Relaxed structures: Pnma NiSi(111) on R-3m Ba2PCl(0001)

4 cells of NiSi(111) on 8 of Ba2PCl(0001), with [1-10] along [41-50]; the film is strained by +2.6% and −4.0% in the plane and +0.9% along its normal. The learned potential PET-MAD placed the film on the substrate, for up to three pairs of terminations. DFT then relaxed up to 6 Å on each side of the interface, with the rest of the substrate held and the rest of the film rigid, and the same atoms of each slab alone.

The interface (48 Ba, 24 Cl, 80 Ni, 24 P and 80 Si atoms), relaxed in r2SCAN+rVV10:
256
Lattice="-2.3223 12.0669 0 -11.6114 -4.0223 0 0 0 48" pbc="T T F"
Cl -11.544 1.3 6.668
Cl -2.254 1.3 6.668
Cl -9.221 5.323 6.668
Cl -6.899 9.345 6.668
Ba -4.532 -0.069 8.385
Ba -11.499 3.953 8.385
Ba -2.21 3.953 8.385
Ba -9.177 7.975 8.385
Ba -9.393 0.057 8.536
Ba -0.104 0.057 8.536
Ba -7.071 4.08 8.536
Ba -4.748 8.102 8.536
P -6.978 -1.339 10.098
P -4.656 2.683 10.098
P -11.623 6.705 10.098
P -2.333 6.705 10.098
P -11.606 -1.347 10.214
P -9.284 2.676 10.214
P -6.962 6.698 10.214
P -4.64 10.72 10.214
Ba -9.247 -2.712 11.813
Ba -6.925 1.31 11.813
Ba -11.656 1.364 11.842
Ba -2.367 1.364 11.842
Ba -4.603 5.333 11.813
Ba -9.334 5.386 11.842
Ba -7.011 9.408 11.842
Ba -2.28 9.355 11.813
Cl -9.289 0 13.912
Cl -4.645 0 13.912
Cl 0 0 13.912
Cl -11.611 4.022 13.912
Cl -6.967 4.022 13.912
Cl -2.322 4.022 13.912
Cl -9.289 8.045 13.912
Cl -4.645 8.045 13.912
Ba -11.611 -1.341 15.949
Ba -6.967 -1.341 15.949
Ba -9.289 2.682 15.949
Ba -4.645 2.681 15.949
Ba -11.611 6.704 15.949
Ba -6.967 6.704 15.949
Ba -2.322 6.704 15.949
Ba -4.645 10.726 15.949
P -9.289 -2.681 17.633
P -11.611 1.341 17.633
P -6.967 1.341 17.633
P -2.322 1.341 17.633
P -9.289 5.363 17.633
P -4.645 5.363 17.633
P -6.967 9.385 17.633
P -2.322 9.385 17.633
Ba -9.289 0 19.318
Ba -4.645 0 19.318
Ba 0 0 19.318
Ba -11.611 4.022 19.318
Ba -6.967 4.022 19.318
Ba -2.322 4.022 19.318
Ba -9.289 8.045 19.318
Ba -4.645 8.045 19.318
Cl -11.611 -1.341 21.355
Cl -6.967 -1.341 21.355
Cl -9.289 2.682 21.355
Cl -4.645 2.681 21.355
Cl -11.611 6.704 21.355
Cl -6.967 6.704 21.355
Cl -2.322 6.704 21.355
Cl -4.645 10.726 21.355
Ba -7.017 1.341 23.345
Ba -2.256 1.349 23.303
Ba -11.603 1.35 23.431
Ba -6.937 9.271 23.381
Ba -9.237 -2.671 23.51
Ba -9.314 5.344 23.453
Ba -4.652 5.386 23.481
Ba -2.335 9.359 23.512
P -4.613 -0.077 24.822
P -2.291 4.013 25.046
P -0.008 0.028 25.121
P -9.277 0.055 25.14
P -7.014 4.007 25.101
P -9.21 8.008 25.128
P -11.617 3.988 25.161
P -4.658 8.028 25.262
Ba -4.657 2.484 26.521
Ba -4.712 10.835 26.742
Ba -6.794 -1.263 26.8
Ba -11.658 -1.308 26.86
Ba -9.318 2.642 26.926
Ba -11.551 6.678 26.863
Ba -6.98 6.639 26.964
Ba -2.287 6.654 26.974
Cl -9.188 -2.597 27.97
Cl -4.582 4.908 28.155
Cl -2.413 9.491 28.273
Cl -6.894 1.536 28.381
Ni -3.48 3.661 29.704
Ni -8.715 -1.391 29.755
Ni -9.894 4.612 29.767
Ni -4.398 9.513 29.754
Ni -5.927 4.466 29.987
Ni -12.455 5.467 30.035
Ni -6.941 10.431 29.977
Ni -11.108 -0.555 30.08
Si -11.416 1.631 30.394
Si -4.944 0.508 30.491
Si -6.262 6.621 30.561
Si -12.559 7.681 30.572
Si -6.726 -1.797 30.746
Si -2.03 -0.582 30.732
Ni -6.817 2.041 30.742
Si -9.456 6.524 30.692
Si -1.566 3.177 30.755
Si -7.963 4.192 30.81
Ni -7.976 8.176 30.848
Ni -0.475 1.066 30.873
Ni -1.597 7.062 30.869
Si -8.352 0.391 30.968
Si -3.035 5.402 30.966
Si -2.712 9.034 31.142
Ni -3.017 1.496 31.156
Ni -9.428 2.497 31.19
Ni -4.203 7.413 31.211
Ni -10.525 8.553 31.209
Si -4.81 2.99 31.34
Si -5.886 9.009 31.329
Si -10.035 -2.035 31.409
Si -11.244 4.007 31.361
Ni -11.387 6.316 32.074
Ni -3.86 -0.705 32.177
Ni -10.257 0.328 32.189
Ni -5.017 5.29 32.165
Ni -6.416 -0.058 32.293
Ni -1.166 4.939 32.309
Ni -7.627 5.985 32.336
Ni -2.384 10.953 32.282
Si -6.702 2.221 33.01
Si -0.269 1.193 33.086
Si -1.444 7.231 33.096
Si -7.82 8.263 33.073
Ni -7.228 -2.275 33.281
Ni -1.995 2.732 33.266
Ni -8.416 3.781 33.281
Si -3.537 1.128 33.421
Si -9.914 2.138 33.446
Si -11.076 8.143 33.412
Ni -3.211 8.757 33.36
Si -8.364 -0.147 33.499
Si -3.128 4.854 33.5
Si -9.571 5.913 33.468
Si -4.718 7.113 33.459
Si -4.321 10.924 33.463
Ni -4.672 3.222 33.631
Ni -9.867 -1.799 33.676
Ni -11.044 4.244 33.657
Ni -5.806 9.257 33.651
Si -5.261 -1.278 33.891
Si -11.646 -0.289 33.902
Si -6.439 4.752 33.88
Si -12.799 5.766 33.867
Ni -5.504 1.019 34.593
Ni -11.876 2.004 34.616
Ni -6.672 7.037 34.619
Ni -13.036 8.027 34.609
Ni -1.689 0.654 34.865
Ni -8.067 1.671 34.866
Ni -2.851 6.678 34.878
Ni -9.24 7.702 34.867
Si -7.125 -2.099 35.586
Si -1.9 2.929 35.586
Si -8.287 3.935 35.586
Si -3.061 8.963 35.586
Ni -8.88 -0.578 35.804
Ni -3.655 4.45 35.804
Ni -10.041 5.456 35.804
Ni -4.816 10.484 35.804
Si -10.354 -2.223 35.968
Si -3.662 0.552 36.014
Si -10.049 1.558 36.014
Si -5.129 2.804 35.968
Si -11.515 3.81 35.968
Si -4.823 6.586 36.014
Si -11.21 7.591 36.014
Si -6.29 8.838 35.968
Ni -5.133 -1.095 36.178
Ni -11.52 -0.09 36.178
Ni -6.295 4.938 36.178
Ni -12.681 5.944 36.178
Si -6.891 0.428 36.395
Si -1.666 5.455 36.395
Si -8.052 6.461 36.395
Si -2.827 11.489 36.395
Ni -0.726 1.689 37.109
Ni -7.112 2.694 37.109
Ni -1.887 7.722 37.109
Ni -8.273 8.728 37.109
Ni -8.536 -2.66 37.369
Ni -3.311 2.368 37.369
Ni -9.697 3.373 37.369
Ni -4.472 8.401 37.369
Si -8.81 -0.386 38.091
Si -3.585 4.642 38.091
Si -9.971 5.648 38.091
Si -4.746 10.676 38.091
Ni -4.166 0.116 38.268
Ni -10.553 1.121 38.268
Ni -5.327 6.149 38.268
Ni -11.714 7.155 38.268
Si -5.691 -1.523 38.468
Si -12.077 -0.518 38.468
Si -6.852 4.51 38.468
Si -13.238 5.516 38.468
Si -10.477 -2.752 38.581
Si -5.252 2.275 38.581
Si -11.638 3.281 38.581
Si -6.413 8.309 38.581
Ni -6.785 0.627 38.664
Ni -1.56 5.655 38.664
Ni -7.947 6.661 38.664
Ni -2.721 11.689 38.664
Si -2.172 1.126 38.904
Si -8.559 2.131 38.904
Si -3.333 7.159 38.904
Si -9.72 8.165 38.904
Ni -7.667 -1.587 39.628
Ni -2.442 3.44 39.628
Ni -8.828 4.446 39.628
Ni -3.603 9.474 39.628
Ni -10.23 -0.881 39.927
Ni -5.005 4.147 39.927
Ni -11.392 5.152 39.927
Ni -6.166 10.18 39.927
Si -4.239 0.305 40.621
Si -10.625 1.31 40.621
Si -5.4 6.338 40.621
Si -11.786 7.343 40.621
Ni -11.119 -3.077 40.798
Ni -5.894 1.951 40.798
Ni -12.28 2.957 40.798
Ni -7.055 7.985 40.798
Si -7.271 0.205 41.008
Si -2.046 5.232 41.008
Si -8.433 6.238 41.008
Si -3.207 11.266 41.008
Si -5.846 -1.978 41.071
Ni -2.082 1.24 41.121
Ni -8.468 2.245 41.121
Si -0.621 3.05 41.071
Si -7.007 4.055 41.071
Ni -3.243 7.273 41.121
Ni -9.629 8.279 41.121
Si -1.782 9.083 41.071
Si -9.058 -2.36 41.349
Si -3.832 2.667 41.349
Si -10.219 3.673 41.349
Si -4.994 8.701 41.349

The strained slab of Pnma NiSi(111) alone (80 Ni and 80 Si atoms), relaxed in r2SCAN+rVV10:
160
Lattice="-2.3223 12.0669 0 -11.6114 -4.0223 0 0 0 25.6" pbc="T T F"
Ni -8.741 -1.481 7.033
Ni -3.516 3.547 7.033
Ni -9.902 4.552 7.033
Ni -4.678 9.58 7.033
Ni -4.737 -1.601 7.335
Ni -11.124 -0.596 7.335
Ni -5.898 4.432 7.335
Ni -12.285 5.438 7.335
Si -5.063 0.593 7.731
Si -11.45 1.599 7.731
Si -6.225 6.626 7.731
Si -12.611 7.632 7.731
Si -6.807 -1.886 8.066
Si -1.977 -0.601 8.054
Si -8.363 0.405 8.054
Ni -0.476 1.064 8.123
Ni -6.863 2.069 8.123
Si -1.582 3.142 8.066
Si -7.968 4.148 8.066
Si -3.138 5.433 8.054
Si -9.524 6.438 8.054
Ni -1.637 7.097 8.123
Ni -8.024 8.103 8.123
Si -2.743 9.176 8.066
Ni -3.035 1.445 8.434
Ni -9.421 2.45 8.434
Ni -4.196 7.478 8.434
Ni -10.582 8.484 8.434
Si -10.056 -2.084 8.659
Si -4.831 2.944 8.659
Si -11.217 3.949 8.659
Si -5.992 8.977 8.659
Ni -3.88 -0.713 9.409
Ni -10.266 0.293 9.409
Ni -5.041 5.321 9.409
Ni -11.427 6.326 9.409
Ni -6.464 -0.092 9.545
Ni -1.239 4.936 9.545
Ni -7.625 5.941 9.545
Ni -2.4 10.969 9.545
Si -0.306 1.194 10.336
Si -6.693 2.2 10.336
Si -1.468 7.228 10.336
Si -7.854 8.233 10.336
Ni -7.261 -2.29 10.528
Ni -2.035 2.738 10.528
Ni -8.422 3.744 10.528
Ni -3.197 8.772 10.528
Si -8.405 -0.151 10.723
Si -3.559 1.106 10.681
Si -9.945 2.112 10.681
Si -3.179 4.877 10.723
Si -9.566 5.882 10.723
Si -4.72 7.139 10.681
Si -11.106 8.145 10.681
Si -4.34 10.91 10.723
Ni -9.9 -1.805 10.921
Ni -4.675 3.223 10.921
Ni -11.062 4.228 10.921
Ni -5.836 9.256 10.921
Si -5.29 -1.285 11.135
Si -11.676 -0.279 11.135
Si -6.451 4.748 11.135
Si -12.837 5.754 11.135
Ni -5.522 0.99 11.864
Ni -11.908 1.995 11.864
Ni -6.683 7.023 11.864
Ni -13.069 8.029 11.864
Ni -1.716 0.649 12.118
Ni -8.103 1.654 12.118
Ni -2.878 6.682 12.118
Ni -9.264 7.688 12.118
Si -7.155 -2.105 12.835
Si -1.93 2.923 12.835
Si -8.316 3.928 12.835
Si -3.091 8.956 12.835
Ni -8.91 -0.584 13.053
Ni -3.685 4.444 13.053
Ni -10.071 5.449 13.053
Ni -4.846 10.477 13.053
Si -10.384 -2.23 13.217
Si -5.159 2.798 13.217
Si -11.545 3.803 13.217
Si -6.32 8.831 13.217
Si -3.692 0.546 13.263
Si -10.078 1.551 13.263
Si -4.853 6.579 13.263
Si -11.239 7.585 13.263
Ni -5.163 -1.102 13.427
Ni -11.55 -0.096 13.427
Ni -6.324 4.931 13.427
Ni -12.711 5.937 13.427
Si -6.921 0.421 13.644
Si -1.695 5.449 13.644
Si -8.082 6.454 13.644
Si -2.857 11.482 13.644
Ni -0.755 1.682 14.358
Ni -7.142 2.688 14.358
Ni -1.917 7.715 14.358
Ni -8.303 8.721 14.358
Ni -8.565 -2.667 14.618
Ni -3.34 2.361 14.618
Ni -9.726 3.367 14.618
Ni -4.501 8.395 14.618
Si -8.84 -0.392 15.34
Si -3.615 4.636 15.34
Si -10.001 5.641 15.34
Si -4.776 10.669 15.34
Ni -4.196 0.109 15.517
Ni -10.582 1.115 15.517
Ni -5.357 6.143 15.517
Ni -11.744 7.148 15.517
Si -5.721 -1.53 15.717
Si -12.107 -0.525 15.717
Si -6.882 4.503 15.717
Si -13.268 5.509 15.717
Si -10.507 -2.759 15.83
Si -5.281 2.269 15.83
Si -11.668 3.274 15.83
Si -6.443 8.302 15.83
Ni -6.815 0.621 15.913
Ni -1.59 5.649 15.913
Ni -7.976 6.654 15.913
Ni -2.751 11.682 15.913
Si -2.202 1.119 16.153
Si -8.588 2.125 16.153
Si -3.363 7.152 16.153
Si -9.75 8.158 16.153
Ni -7.697 -1.594 16.877
Ni -2.472 3.434 16.877
Ni -8.858 4.439 16.877
Ni -3.633 9.467 16.877
Ni -10.26 -0.888 17.175
Ni -5.035 4.14 17.175
Ni -11.421 5.146 17.175
Ni -6.196 10.173 17.175
Si -4.268 0.298 17.87
Si -10.655 1.303 17.87
Si -5.43 6.331 17.87
Si -11.816 7.337 17.87
Ni -11.149 -3.083 18.047
Ni -5.923 1.945 18.047
Ni -12.31 2.95 18.047
Ni -7.085 7.978 18.047
Si -5.876 -1.985 18.32
Si -7.301 0.198 18.257
Si -0.65 3.043 18.32
Si -7.037 4.049 18.32
Si -2.076 5.226 18.257
Si -8.462 6.231 18.257
Si -1.812 9.077 18.32
Si -3.237 11.259 18.257
Ni -2.112 1.233 18.37
Ni -8.498 2.239 18.37
Ni -3.273 7.267 18.37
Ni -9.659 8.272 18.37
Si -9.087 -2.367 18.598
Si -3.862 2.661 18.598
Si -10.249 3.666 18.598
Si -5.023 8.694 18.598

The interface (48 Ba, 24 Cl, 80 Ni, 24 P and 80 Si atoms), relaxed in r2SCAN+rVV10:
256
Lattice="-2.3223 12.0669 0 -11.6114 -4.0223 0 0 0 48" pbc="T T F"
Cl -11.544 1.3 6.555
Cl -2.254 1.3 6.555
Cl -9.221 5.323 6.555
Cl -6.899 9.345 6.555
Ba -4.532 -0.069 8.272
Ba -11.499 3.953 8.272
Ba -2.21 3.953 8.272
Ba -9.177 7.975 8.272
Ba -9.393 0.057 8.423
Ba -0.104 0.057 8.423
Ba -7.071 4.08 8.423
Ba -4.748 8.102 8.423
P -6.978 -1.339 9.986
P -4.656 2.683 9.986
P -11.623 6.705 9.986
P -2.333 6.705 9.986
P -11.606 -1.347 10.101
P -9.284 2.676 10.101
P -6.962 6.698 10.101
P -4.64 10.72 10.101
Ba -9.247 -2.712 11.7
Ba -6.925 1.31 11.7
Ba -11.656 1.364 11.73
Ba -2.367 1.364 11.73
Ba -4.603 5.333 11.7
Ba -9.334 5.386 11.73
Ba -7.011 9.408 11.73
Ba -2.28 9.355 11.7
Cl -9.289 0 13.799
Cl -4.645 0 13.799
Cl 0 0 13.799
Cl -11.611 4.022 13.799
Cl -6.967 4.022 13.799
Cl -2.322 4.022 13.799
Cl -9.289 8.045 13.799
Cl -4.645 8.045 13.799
Ba -11.611 -1.341 15.836
Ba -6.967 -1.341 15.836
Ba -9.289 2.682 15.836
Ba -4.645 2.681 15.836
Ba -11.611 6.704 15.836
Ba -6.967 6.704 15.836
Ba -2.322 6.704 15.836
Ba -4.645 10.726 15.836
P -9.289 -2.681 17.521
P -11.611 1.341 17.521
P -6.967 1.341 17.521
P -2.322 1.341 17.521
P -9.289 5.363 17.521
P -4.645 5.363 17.521
P -6.967 9.385 17.521
P -2.322 9.385 17.521
Ba -9.289 0 19.205
Ba -4.645 0 19.205
Ba 0 0 19.205
Ba -11.611 4.022 19.205
Ba -6.967 4.022 19.205
Ba -2.322 4.022 19.205
Ba -9.289 8.045 19.205
Ba -4.645 8.045 19.205
Cl -11.611 -1.341 21.242
Cl -6.967 -1.341 21.242
Cl -9.289 2.682 21.242
Cl -4.645 2.681 21.242
Cl -11.611 6.704 21.242
Cl -6.967 6.704 21.242
Cl -2.322 6.704 21.242
Cl -4.645 10.726 21.242
Ba -6.992 1.321 23.225
Ba -2.271 1.332 23.229
Ba -6.957 9.325 23.219
Ba -11.594 1.371 23.308
Ba -9.355 5.325 23.284
Ba -4.65 5.394 23.304
Ba -9.334 -2.683 23.352
Ba -2.349 9.376 23.45
P -4.624 -0.067 24.78
P -7.008 4.013 24.897
P -2.267 4.039 24.902
P -9.275 8.009 24.88
P -9.288 0.034 24.977
P -0.08 0.039 25.058
P -11.626 3.965 25.075
P -4.705 8.04 25.073
Ba -4.578 2.584 26.433
Ba -6.916 -1.343 26.621
Ba -9.214 2.654 26.737
Ba -7.043 6.716 26.694
Ba -11.599 -1.273 26.806
Ba -11.551 6.727 26.757
Ba -4.805 10.755 26.759
Ba -2.442 6.571 26.867
Cl -2.378 9.446 27.871
Cl -9.205 -2.614 27.955
Cl -4.97 5.015 28.042
Cl -6.714 1.338 28.137
Ni -4.439 3.491 29.732
Ni -10.27 1.383 29.849
Ni -8.482 8.434 29.788
Ni -2.557 10.357 29.859
Si -6.492 9.387 30.137
Si -2.412 4.295 30.216
Si -8.375 2.429 30.286
Si -12.27 7.438 30.331
Si -9.385 -0.506 30.489
Si -1.1 1.487 30.527
Ni -6.132 1.579 30.475
Si -3.625 1.552 30.464
Si -10.968 4.48 30.509
Si -7.655 6.548 30.526
Ni -11.847 -0.455 30.58
Ni -10.128 6.585 30.573
Ni -4.309 8.564 30.602
Si -6.873 -0.569 30.695
Si -5.171 6.499 30.652
Si -1.881 8.414 30.696
Ni -10.298 -2.478 30.935
Ni -4.448 -0.501 30.877
Ni -8.569 4.565 30.896
Ni -2.784 6.455 30.89
Si -12.17 1.824 30.988
Si -6.345 3.879 30.971
Si -10.374 8.894 30.997
Si -4.551 10.845 30.962
Ni -10.119 2.782 31.841
Ni -8.301 9.784 31.83
Ni -2.544 11.81 31.788
Ni -4.298 4.762 31.86
Ni -8.216 0.857 32.026
Ni -12.324 5.858 32.031
Ni -2.391 2.853 32.055
Ni -6.478 7.923 32.058
Si -6.103 1.787 32.718
Si -11.932 -0.206 32.785
Si -10.213 6.824 32.777
Si -4.392 8.841 32.798
Ni -9.745 -0.958 32.99
Ni -3.902 1.04 32.989
Ni -8.021 6.075 32.976
Ni -2.22 8.05 33.029
Si -10.412 -3.103 33.139
Si -4.586 -1.082 33.126
Si -8.67 3.935 33.135
Si -7.317 -0.887 33.208
Si -1.479 1.119 33.181
Si -11.396 4.152 33.194
Si -2.874 5.923 33.155
Si -5.599 6.161 33.215
Ni -6.275 4.019 33.333
Ni -4.53 11.077 33.341
Ni -12.083 2.024 33.358
Ni -10.333 9.059 33.354
Si -9.872 1.265 33.58
Si -4.067 3.248 33.578
Si -8.133 8.293 33.59
Si -2.341 10.31 33.578
Ni -7.757 2.19 34.302
Ni -1.964 4.193 34.32
Ni -11.845 7.212 34.315
Ni -6.032 9.236 34.323
Ni -11.711 -1.72 34.574
Ni -5.908 0.295 34.559
Ni -9.977 5.317 34.569
Ni -4.174 7.324 34.588
Si -9.646 -0.767 35.288
Si -3.84 1.244 35.288
Si -7.904 6.272 35.288
Si -2.099 8.283 35.288
Ni -7.451 -1.526 35.506
Ni -1.646 0.485 35.506
Ni -11.515 3.501 35.506
Ni -5.71 5.513 35.506
Si -10.824 -3.481 35.716
Si -5.018 -1.47 35.716
Si -12.204 1.402 35.67
Si -6.398 3.413 35.67
Si -9.082 3.558 35.716
Si -3.276 5.569 35.716
Si -10.462 8.441 35.67
Si -4.656 10.452 35.67
Ni -9.773 1.46 35.88
Ni -3.968 3.471 35.88
Ni -8.032 8.499 35.88
Ni -2.226 10.51 35.88
Si -7.576 0.699 36.097
Si -1.77 2.71 36.097
Si -11.64 5.727 36.097
Si -5.834 7.738 36.097
Ni -11.312 -0.38 36.792
Ni -5.506 1.631 36.792
Ni -9.57 6.659 36.792
Ni -3.764 8.67 36.792
Ni -9.437 -2.271 37.064
Ni -3.631 -0.26 37.064
Ni -7.695 4.768 37.064
Ni -1.89 6.779 37.064
Si -7.336 -1.355 37.787
Si -1.53 0.656 37.787
Si -11.4 3.673 37.787
Si -5.594 5.684 37.787
Ni -9.204 2.918 37.999
Ni -3.398 4.929 37.999
Ni -13.268 7.946 37.999
Ni -7.462 9.957 37.999
Si -9.883 0.782 38.159
Si -4.077 2.793 38.159
Si -6.809 3.015 38.234
Si -1.003 5.026 38.234
Si -8.141 7.821 38.159
Si -10.873 8.042 38.234
Si -2.335 9.832 38.159
Si -5.067 10.054 38.234
Ni -7.467 0.878 38.393
Ni -1.661 2.889 38.393
Ni -11.531 5.905 38.393
Ni -5.725 7.917 38.393
Si -11.076 -1.885 38.593
Si -5.271 0.127 38.593
Si -9.335 5.154 38.593
Si -3.529 7.166 38.593
Ni -8.988 -0.964 39.306
Ni -3.183 1.047 39.306
Ni -13.052 4.064 39.306
Ni -7.247 6.075 39.306
Ni -11.177 2.152 39.534
Ni -5.371 4.163 39.534
Ni -9.435 9.191 39.534
Ni -3.63 11.202 39.534
Si -9.111 3.057 40.367
Si -3.306 5.068 40.367
Si -13.176 8.085 40.367
Si -7.37 10.096 40.367
Ni -6.883 2.408 40.483
Ni -1.077 4.419 40.483
Ni -10.947 7.436 40.483
Ni -5.141 9.447 40.483
Ni -11.134 -1.688 40.81
Ni -5.328 0.324 40.81
Si -10.299 0.419 40.752
Si -7.831 0.448 40.847
Si -4.493 2.43 40.752
Si -2.025 2.459 40.847
Ni -9.392 5.351 40.81
Si -11.895 5.476 40.847
Ni -3.587 7.362 40.81
Si -8.557 7.458 40.752
Si -6.089 7.487 40.847
Si -2.752 9.469 40.752
Si -8.96 -2.469 41.116
Si -3.154 -0.458 41.116
Si -7.218 4.57 41.116
Si -1.412 6.582 41.116
Ni -6.988 -1.47 41.475
Ni -1.182 0.541 41.475
Ni -11.052 3.558 41.475
Ni -5.246 5.569 41.475

The strained slab of Pnma NiSi(111) alone (80 Ni and 80 Si atoms), relaxed in r2SCAN+rVV10:
160
Lattice="-2.3223 12.0669 0 -11.6114 -4.0223 0 0 0 25.6" pbc="T T F"
Ni -10.153 1.318 6.988
Ni -4.347 3.329 6.988
Ni -8.409 8.355 6.99
Ni -2.603 10.366 6.99
Si -8.176 2.313 7.307
Si -2.371 4.324 7.307
Si -12.24 7.343 7.308
Si -6.435 9.354 7.308
Si -9.365 -0.613 7.637
Si -3.559 1.398 7.637
Si -7.624 6.422 7.637
Si -1.819 8.433 7.637
Si -6.861 -0.588 7.698
Ni -11.812 -0.503 7.701
Si -1.055 1.423 7.698
Ni -6.006 1.508 7.701
Si -10.926 4.437 7.698
Si -5.12 6.448 7.699
Ni -10.071 6.534 7.701
Ni -4.265 8.545 7.701
Ni -10.283 -2.583 7.991
Ni -4.477 -0.573 7.991
Ni -8.542 4.453 7.991
Ni -2.737 6.464 7.991
Si -12.116 1.79 8.074
Si -6.31 3.801 8.074
Si -10.373 8.828 8.074
Si -4.567 10.839 8.074
Ni -10.059 2.711 8.937
Ni -4.253 4.722 8.937
Ni -8.317 9.751 8.935
Ni -2.511 11.762 8.935
Ni -8.194 0.798 9.145
Ni -2.389 2.809 9.145
Ni -12.26 5.825 9.142
Ni -6.454 7.836 9.143
Si -11.919 -0.259 9.895
Si -6.113 1.752 9.895
Si -10.178 6.78 9.895
Si -4.372 8.791 9.895
Ni -9.731 -1.016 10.088
Ni -3.925 0.995 10.088
Ni -7.99 6.023 10.088
Ni -2.184 8.034 10.088
Si -10.385 -3.153 10.236
Si -4.579 -1.142 10.236
Si -8.644 3.886 10.237
Si -2.838 5.897 10.237
Si -7.298 -0.937 10.304
Si -1.492 1.075 10.304
Si -11.362 4.091 10.304
Si -5.556 6.103 10.304
Ni -12.059 1.972 10.452
Ni -6.253 3.983 10.452
Ni -10.317 9.011 10.452
Ni -4.511 11.023 10.452
Si -9.853 1.207 10.688
Si -4.048 3.219 10.688
Si -8.111 8.247 10.688
Si -2.306 10.258 10.688
Ni -7.753 2.141 11.426
Ni -1.947 4.152 11.426
Ni -11.817 7.169 11.425
Ni -6.011 9.18 11.425
Ni -11.695 -1.774 11.679
Ni -5.889 0.238 11.679
Ni -9.954 5.265 11.678
Ni -4.148 7.277 11.678
Si -9.622 -0.817 12.393
Si -3.816 1.194 12.393
Si -7.88 6.222 12.393
Si -2.075 8.233 12.393
Ni -7.428 -1.577 12.611
Ni -1.622 0.434 12.611
Ni -11.492 3.451 12.611
Ni -5.686 5.462 12.611
Si -10.8 -3.532 12.821
Si -4.994 -1.521 12.821
Si -12.18 1.352 12.775
Si -6.374 3.363 12.775
Si -9.058 3.507 12.821
Si -3.252 5.518 12.821
Si -10.438 8.391 12.775
Si -4.632 10.402 12.775
Ni -9.749 1.409 12.985
Ni -3.944 3.42 12.985
Ni -8.008 8.448 12.985
Ni -2.202 10.459 12.985
Si -7.552 0.649 13.201
Si -1.746 2.66 13.201
Si -11.616 5.677 13.201
Si -5.81 7.688 13.201
Ni -11.288 -0.431 13.897
Ni -5.482 1.581 13.897
Ni -9.546 6.608 13.897
Ni -3.74 8.62 13.897
Ni -9.413 -2.322 14.169
Ni -3.607 -0.31 14.169
Ni -7.671 4.717 14.169
Ni -1.866 6.729 14.169
Si -7.312 -1.406 14.892
Si -1.506 0.606 14.892
Si -11.376 3.622 14.892
Si -5.57 5.633 14.892
Ni -9.18 2.868 15.104
Ni -3.374 4.879 15.104
Ni -13.244 7.896 15.104
Ni -7.438 9.907 15.104
Si -9.859 0.732 15.263
Si -4.053 2.743 15.263
Si -6.785 2.964 15.339
Si -0.979 4.975 15.339
Si -8.117 7.771 15.263
Si -10.849 7.992 15.339
Si -2.311 9.782 15.263
Si -5.043 10.003 15.339
Ni -7.443 0.827 15.498
Ni -1.637 2.838 15.498
Ni -11.507 5.855 15.498
Ni -5.701 7.866 15.498
Si -11.053 -1.935 15.698
Si -5.247 0.076 15.698
Si -9.311 5.104 15.698
Si -3.505 7.115 15.698
Ni -8.964 -1.014 16.411
Ni -3.159 0.997 16.411
Ni -13.029 4.013 16.411
Ni -7.223 6.025 16.411
Ni -11.153 2.101 16.639
Ni -5.347 4.113 16.639
Ni -9.411 9.14 16.639
Ni -3.606 11.152 16.639
Si -9.088 3.006 17.472
Si -3.282 5.017 17.472
Si -13.152 8.034 17.472
Si -7.346 10.045 17.472
Ni -6.859 2.358 17.587
Ni -1.054 4.369 17.587
Ni -10.923 7.386 17.587
Ni -5.118 9.397 17.587
Ni -11.11 -1.738 17.915
Ni -5.304 0.273 17.915
Si -10.275 0.369 17.856
Si -4.47 2.38 17.856
Ni -9.368 5.301 17.915
Ni -3.563 7.312 17.915
Si -8.533 7.408 17.856
Si -2.728 9.419 17.856
Si -7.807 0.397 17.951
Si -2.001 2.409 17.951
Si -11.871 5.425 17.951
Si -6.065 7.436 17.951
Si -8.936 -2.519 18.221
Si -3.13 -0.508 18.221
Si -7.194 4.52 18.221
Si -1.388 6.531 18.221
Ni -6.964 -1.52 18.58
Ni -1.158 0.491 18.58
Ni -11.028 3.507 18.58
Ni -5.222 5.519 18.58
